Relaxed surfaces of MgGa2GeP4 (I-42m)

Miller indices refer to the conventional cell with roughly a = 5.6 Å, c = 10.8 Å. A slab's termination, or an adsorbate's site, needn't be the most stable one. Unless it was free, the lattice is the bulk crystal's, which may come from another functional.

A (110) slab (6 Ga, 3 Ge, 3 Mg and 12 P atoms), relaxed in r2SCAN with the first 8 atoms held:
24
Lattice="6.7135 0 0 -2.0763 6.3843 0 0 0 24.2872" pbc="T T F"
P 5.588 0.817 11.105
Ga 3.357 0 11.209
Ga -1.038 3.192 11.209
P 1.193 4.009 11.313
Mg 0 0 13.182
P 2.346 0.863 13.182
Ge 2.319 3.192 13.182
P 4.542 3.887 13.182
P 1.232 3.981 6.841
P 5.695 0.739 7.231
Ga -0.692 3.076 7.688
Ga 1.498 6.091 7.688
Mg 2.238 3.251 9.087
Ge 6.711 0.002 9.204
P 2.208 0.748 9.265
P 4.608 4.053 9.265
P 1.185 4.016 15.041
Ga 3.34 0.003 15.183
Ga 5.667 3.207 15.183
P 5.584 0.82 15.336
Ge -1.726 6.13 16.706
Mg 2.545 3.028 16.862
P 2.359 0.566 17.268
P 4.829 3.966 17.268

A (102) slab (12 Ga, 6 Ge, 6 Mg and 24 P atoms), relaxed in r2SCAN:
48
Lattice="5.5796 0 0 0 15.5739 0 0 0 24.1996" pbc="T T F"
P 1.163 5.891 6.881
P 1.633 2.126 6.961
P 1.527 13.457 7.126
P 1.419 9.637 7.187
Mg 0.302 0.062 7.454
Ga 0.3 3.834 7.659
Ge 0.26 7.745 7.735
Ga 0.287 11.622 7.758
Mg 2.682 5.777 8.96
Ga 2.633 1.864 9.07
Ge 2.702 13.591 9.107
P 4.131 3.748 9.224
Ga 2.753 9.682 9.191
P 4.037 11.65 9.166
P 4.04 15.501 9.174
P 4.159 7.787 9.263
P 1.224 1.859 11.018
Ge 5.495 3.786 11.128
P 1.274 5.697 11.098
P 1.394 9.544 11.149
P 1.422 13.617 11.086
Ga 5.473 15.453 11.101
Ga 5.526 7.66 11.239
Mg 5.521 11.598 11.213
Mg 2.731 1.768 12.987
Ga 2.737 5.706 12.961
P 4.184 3.823 13.051
P 4.064 7.669 13.101
Ge 2.705 9.58 13.072
Ga 2.683 13.487 13.099
P 4.212 15.323 13.114
P 4.014 11.507 13.182
P 1.369 5.579 14.937
P 1.247 1.716 15.034
Ga 5.543 3.684 15.009
P 1.341 9.618 14.975
P 1.25 13.439 15.026
Ga 5.423 11.502 15.13
Ge 5.492 15.349 15.093
Mg 5.472 7.589 15.24
Ga 3.076 1.744 16.442
Ge 3.05 5.621 16.465
Ga 3.09 9.532 16.54
Mg 3.092 13.304 16.746
P 4.209 3.729 17.012
P 4.317 15.482 17.074
P 4.423 11.24 17.239
P 3.952 7.475 17.319

A (103) slab (16 Ga, 8 Ge, 8 Mg and 32 P atoms), relaxed in r2SCAN:
64
Lattice="5.5796 0 0 0 19.955 0 0 0 26.4702" pbc="T T F"
P 1.46 4.832 7.401
Ge 0.726 2.694 7.826
P 1.666 8.617 8.132
P 3.407 14.149 8.068
P 4.107 18.324 8.13
Ga 0.388 6.685 8.342
Ga 2.864 16.393 8.536
Mg 2.74 0.469 8.587
P 4.252 2.549 8.875
Mg 0.508 10.689 8.863
P 1.746 12.96 9.095
Ga 2.889 4.449 9.277
Ga 5.358 14.301 9.604
P 4.144 6.417 9.733
P 0.984 16.311 9.864
Ge 2.846 8.35 10.102
Ge 5.3 18.235 10.13
P 1.183 0.082 10.532
P 4.186 10.244 10.563
Ga 5.513 2.06 10.877
Ga 2.765 12.134 11.094
P 1.455 3.928 11.159
P 4.196 13.906 11.602
Mg 0.071 5.952 11.699
Mg 2.599 15.856 11.79
P 1.55 7.963 12.047
P 4.082 17.86 12.099
Ga 2.608 19.677 12.428
Ga 0 9.725 12.464
P 4.001 1.681 12.66
P 1.297 11.667 12.887
Ge 2.759 3.598 13.049
Ge 5.548 13.528 13.421
P 4.087 5.459 13.583
P 1.211 15.444 13.81
Ga 2.79 7.401 14.007
Ga 5.398 17.404 14.042
P 4.34 9.163 14.423
P 1.292 19.221 14.372
Mg 5.389 1.27 14.681
Mg 2.861 11.174 14.771
P 1.407 3.22 14.869
P 4.245 13.197 15.311
Ga 5.555 4.992 15.376
Ga 2.723 15.066 15.593
P 1.396 6.882 15.907
P 3.972 17.044 15.938
Ge 2.511 18.846 16.34
Ge 0.056 8.776 16.368
P 3.774 0.815 16.606
P 1.354 10.709 16.737
Ga 2.568 2.825 16.866
Ga 0.099 12.677 17.193
P 4.536 4.166 17.376
Mg 3.298 6.437 17.608
P 1.462 14.576 17.595
Ga 0.075 0.733 17.935
Mg 5.53 16.656 17.883
Ga 3.177 10.441 18.128
P 4.456 8.509 18.339
P 1.317 18.757 18.341
P 0.617 2.977 18.402
Ge 3.516 14.431 18.645
P 4.25 12.294 19.069

A (211) slab (10 Ga, 5 Ge, 5 Mg and 20 P atoms), relaxed in r2SCAN with the first 14 atoms held:
40
Lattice="6.7135 0 0 -0.2423 10.3574 0 0 0 26.087" pbc="T T F"
Ga 1.038 2.2 11.023
P 1.981 8.212 11.367
Ge 6.471 8.854 11.631
P 0.951 4.356 12.024
Ga 5.433 5.152 12.239
P 0.027 0.651 12.519
Mg 4.395 1.449 12.847
P 5.346 7.387 13.048
Ga 3.114 8.103 13.455
P 4.3 3.758 13.799
Ge 2.076 4.4 14.063
P 3.027 10.259 14.456
Ga 1.038 0.697 14.671
P 2.103 6.554 14.951
P 3.065 2.331 7.298
P 2.794 0.105 7.453
P 1.013 5.942 7.898
Ga 1.2 3.653 7.989
Mg 0.174 10.228 8.168
P 6.483 2.147 8.986
Ga 5.798 6.423 8.989
Ge 4.294 2.85 9.242
P 5.369 8.727 9.534
Ga 3.067 9.734 9.708
P 4.329 5.029 10.101
Mg 1.994 5.945 10.285
P 3.25 1.486 10.757
Mg 6.415 7.279 15.257
P 0.939 2.917 15.495
Ga 5.366 3.468 15.927
P 6.286 9.677 16.135
Ge 4.286 0.007 16.561
P 5.327 5.65 16.921
Ga 3.194 6.644 17.143
P 4.546 2.039 17.587
Mg 2.306 3.116 17.572
Ga 0.949 8.79 17.719
P 3.2 8.828 18.11
Ge 0.295 6.419 18.213
P 2.1 5.288 18.793
